Relaxed structures: I4mm BaSrTi2O6(110) [perovskite (100)] on R-3 BiI3(01-12)

2 cells of BaSrTi2O6(110) on 1 of BiI3(01-12), with [1-10] along [2-1-10]; the film is strained by +3.7% and −4.2% in the plane and +0.8% along its normal. The learned potential PET-MAD placed the film on the substrate, for up to three pairs of terminations. DFT then relaxed up to 6 Å on each side of the interface, with the rest of the substrate held and the rest of the film rigid, and the same atoms of each slab alone.

The interface (10 Ba, 8 Bi, 24 I, 60 O, 10 Sr and 20 Ti atoms), relaxed in r2SCAN+rVV10:
132
Lattice="7.5586 0 0 0 8.2214 0 0 0 56" pbc="T T F"
I 2.525 1.09 7.389
I 1.182 5.063 7.451
Bi 0.171 7.525 8.459
I 6.288 2.27 9.174
I 5.057 6.265 9.323
Bi 3.922 0.82 10.126
I 2.535 3.412 11.063
I 1.255 7.405 11.157
I 6.306 4.607 12.93
I 5.023 0.389 12.991
Bi 3.779 3.075 13.862
I 1.283 1.54 14.83
I 2.496 5.751 14.755
Bi 0 4.216 15.723
I 6.315 6.902 16.594
I 5.032 2.684 16.656
I 1.244 3.863 18.539
I 2.527 8.082 18.477
Bi 0 6.55 19.41
I 6.276 1.004 20.303
I 5.062 5.015 20.377
Bi 3.779 7.69 21.27
I 2.535 2.156 22.142
I 1.252 6.159 22.203
I 6.431 3.385 24.095
I 5.058 7.4 24.081
Bi 3.745 1.795 24.981
I 2.622 4.597 25.923
I 1.393 0.375 26.122
Bi 0.021 3.334 26.84
I 5.098 1.597 27.696
I 6.465 5.852 27.697
Ba 0.128 0.836 30.528
Ba 3.903 4.971 30.485
O 1.929 3.071 30.57
O 5.884 3.065 30.599
O 2.073 7.162 30.616
O 5.705 7.209 30.624
Sr 0.124 4.979 30.849
Sr 3.885 0.841 30.852
O 1.912 1.046 32.519
O 5.888 1.043 32.537
Ti 1.99 2.906 32.495
Ti 5.81 2.9 32.496
O 3.899 3 32.489
O 2.111 5.139 32.529
O 5.689 5.149 32.517
Ti 2.03 6.998 32.505
Ti 5.767 7.009 32.51
O 0.119 7.11 32.525
O 0.124 3.197 32.586
O 3.895 7.304 32.601
Sr 0.121 0.838 34.534
O 2.016 3.048 34.536
O 5.782 3.063 34.541
Sr 3.9 4.95 34.534
O 2.005 7.169 34.547
O 5.789 7.161 34.548
Ba 3.898 0.932 34.559
Ba 0.119 5.04 34.561
O 2.02 1.082 36.518
O 5.802 1.081 36.504
Ti 2.004 2.905 36.509
Ti 5.783 2.905 36.508
O 3.901 3.146 36.458
O 2.023 5.192 36.504
O 5.799 5.192 36.518
Ti 2.004 7.016 36.508
Ti 5.783 7.016 36.509
O 0.121 7.256 36.458
O 0.121 3.15 36.564
O 3.9 7.261 36.564
Ba 0.117 0.926 38.498
Sr 3.897 0.865 38.497
O 5.759 3.045 38.498
O 2.036 3.057 38.498
Sr 0.117 4.976 38.497
Ba 3.897 5.037 38.498
O 1.98 7.156 38.498
O 5.815 7.168 38.498
O 0.121 3.146 40.433
O 3.901 7.256 40.433
O 2.023 1.081 40.479
O 5.799 1.082 40.493
Ti 2.004 2.905 40.483
Ti 5.783 2.905 40.485
O 3.9 3.15 40.539
O 2.02 5.192 40.493
O 5.802 5.192 40.479
Ti 2.004 7.016 40.485
Ti 5.783 7.016 40.483
O 0.121 7.261 40.539
Sr 0.117 0.865 42.473
Ba 3.897 0.926 42.473
O 1.98 3.045 42.474
O 5.815 3.057 42.474
Ba 0.117 5.037 42.473
Sr 3.897 4.976 42.473
O 2.036 7.168 42.474
O 5.759 7.156 42.474
O 1.989 1.094 44.439
O 5.81 1.095 44.433
Ti 2.006 2.904 44.431
Ti 5.786 2.905 44.431
O 3.898 3.155 44.395
O 2.031 5.206 44.433
O 5.768 5.205 44.439
Ti 2.006 7.016 44.431
Ti 5.785 7.015 44.431
O 0.119 7.266 44.395
O 0.119 3.179 44.523
O 3.899 7.29 44.523
O 2.046 3.068 46.433
O 5.749 3.064 46.433
O 1.97 7.175 46.433
O 5.826 7.178 46.433
Sr 3.897 0.83 46.529
Ba 0.119 0.936 46.506
Sr 0.118 4.94 46.529
Ba 3.898 5.047 46.506
O 2.112 1.123 48.321
O 5.684 1.122 48.323
Ti 2.034 2.889 48.305
Ti 5.76 2.888 48.305
O 1.904 5.233 48.323
O 5.892 5.234 48.321
Ti 1.98 6.998 48.305
Ti 5.814 7 48.305
O 0.119 3.084 48.48
O 3.898 7.195 48.48
O 3.898 3.23 48.591
O 0.119 7.341 48.591

The slab of R-3 BiI3(01-12) alone (8 Bi and 24 I atoms), relaxed in r2SCAN+rVV10:
32
Lattice="7.5586 0 0 0 8.2214 0 0 0 33.6" pbc="T T F"
I 2.525 1.09 6.62
I 1.182 5.063 6.682
Bi 0.171 7.525 7.69
I 6.288 2.27 8.405
I 5.057 6.265 8.554
Bi 3.922 0.82 9.357
I 2.535 3.412 10.294
I 1.255 7.405 10.388
I 5.023 0.389 12.222
I 6.306 4.607 12.161
Bi 3.779 3.075 13.093
I 2.496 5.751 13.986
I 1.283 1.54 14.061
Bi 0 4.216 14.954
I 6.315 6.902 15.825
I 5.032 2.684 15.887
I 2.527 8.082 17.708
I 1.244 3.863 17.77
Bi 0 6.55 18.641
I 6.276 1.004 19.534
I 5.062 5.015 19.608
Bi 3.779 7.69 20.502
I 2.535 2.156 21.373
I 1.252 6.159 21.434
I 6.306 3.366 23.217
I 5.028 7.349 23.294
Bi 3.633 1.72 24.237
I 2.494 4.49 25.053
I 1.272 0.264 25.192
Bi 7.38 3.225 25.897
I 6.335 5.685 26.897
I 5.024 1.462 26.97

The strained slab of I4mm BaSrTi2O6(110) [perovskite (100)] alone (10 Ba, 60 O, 10 Sr and 20 Ti atoms), relaxed in r2SCAN+rVV10:
100
Lattice="7.5586 0 0 0 8.2214 0 0 0 32" pbc="T T F"
Ba 0.123 0.902 6.98
O 1.968 3.086 7.021
O 5.837 3.083 7.022
Ba 3.903 5.013 6.98
O 2.057 7.193 7.021
O 5.748 7.196 7.022
Sr 3.904 0.884 7.276
Sr 0.124 4.994 7.276
O 1.936 1.061 8.947
Ti 2 2.926 8.931
Ti 5.806 2.926 8.932
O 5.715 5.172 8.948
Ti 2.026 7.037 8.931
Ti 5.78 7.036 8.932
O 5.871 1.062 8.952
O 3.903 3.047 8.954
O 0.124 3.201 8.987
O 2.092 5.172 8.952
O 0.124 7.158 8.955
O 3.903 7.312 8.986
Sr 0.123 0.858 10.976
Ba 3.903 0.946 10.99
O 2.009 3.068 10.961
O 5.795 3.076 10.96
Sr 3.902 4.969 10.976
Ba 0.124 5.056 10.99
O 2.016 7.187 10.961
O 5.788 7.179 10.961
O 2.024 1.098 12.945
O 5.807 1.098 12.932
Ti 2.008 2.922 12.937
Ti 5.787 2.922 12.935
O 3.905 3.162 12.886
O 2.027 5.209 12.932
O 5.803 5.209 12.945
Ti 2.008 7.032 12.935
Ti 5.787 7.032 12.937
O 0.125 7.273 12.886
O 0.125 3.166 12.992
O 3.905 7.277 12.992
Ba 0.121 0.942 14.926
Sr 3.901 0.882 14.925
O 2.04 3.073 14.926
O 5.763 3.062 14.926
Sr 0.121 4.992 14.925
Ba 3.901 5.053 14.926
O 1.984 7.172 14.926
O 5.819 7.184 14.926
O 2.027 1.098 16.907
O 5.803 1.098 16.921
Ti 2.008 2.922 16.911
Ti 5.787 2.922 16.912
O 0.125 3.162 16.861
O 2.024 5.209 16.921
O 5.807 5.209 16.907
Ti 2.008 7.032 16.912
Ti 5.787 7.032 16.911
O 3.905 7.273 16.861
O 3.905 3.166 16.967
O 0.125 7.277 16.967
Sr 0.121 0.882 18.9
Ba 3.901 0.942 18.901
O 1.984 3.062 18.901
O 5.819 3.073 18.901
Sr 3.901 4.992 18.9
Ba 0.121 5.053 18.901
O 2.04 7.184 18.901
O 5.763 7.172 18.901
O 3.903 3.172 20.823
O 0.123 7.282 20.823
O 1.993 1.111 20.867
O 5.814 1.111 20.861
Ti 2.01 2.92 20.859
Ti 5.79 2.922 20.859
O 2.035 5.222 20.861
O 5.772 5.221 20.867
Ti 2.011 7.032 20.859
Ti 5.789 7.031 20.859
O 0.123 3.195 20.951
O 3.903 7.306 20.951
Ba 0.123 0.953 22.934
O 2.051 3.084 22.861
O 5.753 3.08 22.861
Ba 3.902 5.064 22.934
O 1.974 7.191 22.861
O 5.83 7.195 22.861
Sr 3.901 0.846 22.956
Sr 0.122 4.957 22.956
O 2.116 1.139 24.748
Ti 2.038 2.905 24.733
Ti 5.764 2.904 24.733
O 5.896 5.25 24.748
Ti 1.985 7.015 24.733
Ti 5.818 7.016 24.733
O 5.688 1.138 24.75
O 1.908 5.249 24.75
O 0.123 3.101 24.908
O 3.902 7.212 24.908
O 3.903 3.246 25.018
O 0.123 7.357 25.018

The strained slab of I4mm BaSrTi2O6(110) [perovskite (100)] alone (10 Ba, 60 O, 10 Sr and 20 Ti atoms), relaxed in r2SCAN+rVV10:
100
Lattice="7.5586 0 0 0 8.2214 0 0 0 32" pbc="T T F"
O 0.617 0.998 6.988
O 4.397 5.108 6.989
O 4.397 0.86 7.106
O 0.618 4.97 7.106
Ti 2.48 0.663 7.269
Ti 6.313 0.662 7.269
O 2.609 3.008 7.261
O 6.185 3.009 7.262
Ti 2.533 4.774 7.27
Ti 6.259 4.775 7.269
O 2.405 7.119 7.262
O 6.388 7.118 7.26
Sr 4.397 2.713 9.043
Sr 0.617 6.825 9.044
O 2.467 0.839 9.139
O 6.326 0.837 9.139
Ba 0.617 2.822 9.065
O 2.546 4.948 9.14
O 6.247 4.95 9.139
Ba 4.396 6.933 9.065
Ti 2.506 0.675 11.142
Ti 6.285 0.677 11.143
O 4.396 0.947 11.054
O 2.482 2.972 11.142
O 6.308 2.971 11.136
Ti 2.506 4.787 11.142
Ti 6.285 4.786 11.142
O 0.616 5.057 11.055
O 2.529 7.082 11.136
O 6.261 7.083 11.143
O 0.617 0.916 11.181
O 4.396 5.027 11.181
O 2.534 0.819 13.103
O 6.257 0.831 13.103
Sr 0.617 2.75 13.102
Ba 4.396 2.811 13.103
O 2.478 4.942 13.103
O 6.313 4.93 13.103
Ba 0.617 6.921 13.103
Sr 4.396 6.861 13.102
O 0.613 0.919 15.038
O 4.392 5.03 15.038
Ti 2.51 0.679 15.089
Ti 6.289 0.679 15.088
O 4.393 0.924 15.144
O 2.491 2.966 15.084
O 6.273 2.966 15.098
Ti 2.51 4.79 15.088
Ti 6.289 4.79 15.089
O 0.613 5.035 15.144
O 2.494 7.077 15.098
O 6.27 7.077 15.084
O 2.478 0.831 17.078
O 6.313 0.819 17.079
Ba 0.617 2.811 17.078
Sr 4.396 2.75 17.078
O 2.534 4.93 17.079
O 6.257 4.942 17.078
Sr 0.617 6.861 17.078
Ba 4.396 6.921 17.078
O 4.392 0.919 19.014
O 0.613 5.03 19.014
Ti 2.51 0.679 19.063
Ti 6.289 0.679 19.065
O 0.613 0.924 19.119
O 2.494 2.966 19.073
O 6.27 2.966 19.059
Ti 2.51 4.79 19.065
Ti 6.289 4.79 19.063
O 4.393 5.035 19.119
O 2.491 7.077 19.059
O 6.273 7.077 19.073
O 2.504 0.828 21.035
O 6.285 0.837 21.036
Sr 0.617 2.722 21.026
Ba 4.395 2.812 21.014
O 2.506 4.948 21.036
O 6.284 4.938 21.035
Sr 4.396 6.832 21.026
Ba 0.615 6.923 21.014
O 0.616 0.814 23.048
O 4.395 0.955 23.004
O 4.395 4.925 23.048
O 0.615 5.066 23.004
Ti 2.519 0.682 23.067
Ti 6.274 0.683 23.067
O 2.434 2.93 23.054
O 6.354 2.93 23.059
Ti 2.495 4.794 23.067
Ti 6.298 4.793 23.067
O 2.575 7.041 23.059
O 6.213 7.041 23.054
Sr 4.393 2.741 24.723
Sr 0.614 6.852 24.723
O 6.234 0.849 24.974
O 2.556 0.853 24.973
Ba 0.616 2.772 25.017
O 2.454 4.959 24.974
O 6.336 4.964 24.973
Ba 4.395 6.883 25.017

The interface (10 Ba, 8 Bi, 24 I, 60 O, 10 Sr and 20 Ti atoms), relaxed in r2SCAN+rVV10:
132
Lattice="7.5586 0 0 0 8.2214 0 0 0 60.48" pbc="T T F"
I 6.321 8.171 7.92
I 2.477 1.123 9.846
Bi 7.331 8.011 10.573
I 6.257 2.282 11.624
I 5.002 6.264 11.729
Bi 3.611 0.644 12.682
I 2.523 3.406 13.493
I 1.212 7.41 13.578
I 5.023 0.389 15.437
I 6.306 4.607 15.375
Bi 3.779 3.075 16.308
I 2.496 5.751 17.201
I 1.283 1.54 17.275
Bi 0 4.216 18.168
I 6.315 6.902 19.04
I 5.032 2.684 19.101
I 2.527 8.082 20.923
I 1.244 3.863 20.984
Bi 0 6.55 21.856
I 6.276 1.004 22.749
I 5.062 5.015 22.823
Bi 3.779 7.69 23.716
I 2.535 2.156 24.587
I 1.252 6.159 24.649
I 6.302 3.396 26.34
I 5.05 7.391 26.535
Bi 3.968 1.938 27.327
I 2.579 4.576 28.241
I 1.285 0.324 28.352
Bi 0.26 2.865 29.351
I 5.146 1.536 30.215
I 1.504 2.565 31.933
Ba 0.519 0.051 34.509
Ba 4.307 4.175 34.492
O 2.446 2.194 34.573
O 6.205 2.23 34.588
O 6.169 6.338 34.575
O 2.457 6.362 34.583
Sr 4.299 0.07 34.804
Sr 0.51 4.201 34.824
O 2.329 0.221 36.516
O 6.285 0.218 36.503
Ti 2.405 2.081 36.507
Ti 6.208 2.086 36.472
O 4.308 2.2 36.54
O 0.535 2.377 36.506
O 2.508 4.331 36.489
O 6.107 4.333 36.5
Ti 2.435 6.199 36.475
Ti 6.179 6.201 36.476
O 0.529 6.305 36.518
O 4.31 6.49 36.533
Sr 0.525 0.01 38.52
Ba 4.315 0.102 38.537
O 2.405 2.226 38.513
O 6.219 2.232 38.523
Sr 4.315 4.133 38.515
Ba 0.529 4.219 38.533
O 2.432 6.339 38.521
O 6.191 6.334 38.522
O 4.313 2.319 40.436
O 0.534 6.43 40.436
O 2.432 0.255 40.496
O 6.215 0.255 40.482
Ti 2.417 2.079 40.488
Ti 6.196 2.079 40.486
O 0.534 2.323 40.542
O 2.436 4.366 40.482
O 6.212 4.366 40.496
Ti 2.417 6.189 40.486
Ti 6.196 6.189 40.488
O 4.313 6.434 40.542
Sr 4.309 0.039 42.476
Ba 0.53 0.099 42.477
O 2.449 2.23 42.477
O 6.172 2.219 42.477
Sr 0.53 4.149 42.476
Ba 4.309 4.21 42.477
O 2.393 6.329 42.477
O 6.228 6.341 42.477
O 0.534 2.319 44.412
O 4.313 6.43 44.412
O 2.436 0.255 44.458
O 6.212 0.255 44.471
Ti 2.417 2.079 44.462
Ti 6.196 2.079 44.463
O 4.313 2.323 44.518
O 2.432 4.366 44.471
O 6.215 4.366 44.458
Ti 2.417 6.189 44.463
Ti 6.196 6.189 44.462
O 0.534 6.434 44.518
Sr 0.53 0.039 46.451
Ba 4.309 0.099 46.452
O 2.393 2.219 46.452
O 6.228 2.23 46.452
Sr 4.309 4.149 46.451
Ba 0.53 4.21 46.452
O 2.449 6.341 46.452
O 6.172 6.329 46.452
O 2.401 0.268 48.418
O 6.223 0.268 48.412
Ti 2.418 2.077 48.41
Ti 6.199 2.079 48.409
O 4.311 2.329 48.373
O 2.443 4.379 48.412
O 6.181 4.378 48.418
Ti 2.419 6.189 48.409
Ti 6.198 6.188 48.41
O 0.532 6.439 48.373
O 0.532 2.352 48.502
O 4.311 6.463 48.502
O 2.459 2.241 50.411
O 6.162 2.237 50.411
O 2.382 6.348 50.411
O 6.239 6.352 50.411
Sr 4.31 0.003 50.507
Ba 0.531 0.11 50.484
Sr 0.531 4.114 50.507
Ba 4.311 4.221 50.484
O 2.525 0.296 52.299
O 6.096 0.295 52.301
Ti 2.447 2.062 52.284
Ti 6.173 2.061 52.284
O 2.317 4.406 52.301
O 6.304 4.407 52.299
Ti 2.393 6.172 52.284
Ti 6.226 6.173 52.284
O 0.532 2.258 52.459
O 4.311 6.369 52.459
O 4.311 2.403 52.569
O 0.532 6.514 52.569

The slab of R-3 BiI3(01-12) alone (8 Bi and 24 I atoms), relaxed in r2SCAN+rVV10:
32
Lattice="7.5586 0 0 0 8.2214 0 0 0 38.4" pbc="T T F"
I 6.321 8.171 7.101
I 2.477 1.123 9.027
Bi 7.331 8.011 9.753
I 6.257 2.282 10.805
I 5.002 6.264 10.91
Bi 3.611 0.644 11.862
I 2.523 3.406 12.674
I 1.212 7.41 12.759
I 5.023 0.389 14.617
I 6.306 4.607 14.556
Bi 3.779 3.075 15.489
I 2.496 5.751 16.382
I 1.283 1.54 16.456
Bi 0 4.216 17.349
I 6.315 6.902 18.22
I 5.032 2.684 18.282
I 2.527 8.082 20.103
I 1.244 3.863 20.165
Bi 0 6.55 21.036
I 6.276 1.004 21.929
I 5.062 5.015 22.003
Bi 3.779 7.69 22.897
I 2.535 2.156 23.768
I 1.252 6.159 23.829
I 6.338 3.365 25.649
I 5.034 7.358 25.711
Bi 3.946 1.9 26.527
I 2.538 4.486 27.497
I 1.298 0.252 27.599
Bi 0.213 2.731 28.639
I 5.077 1.406 29.359
I 1.228 2.574 31.28
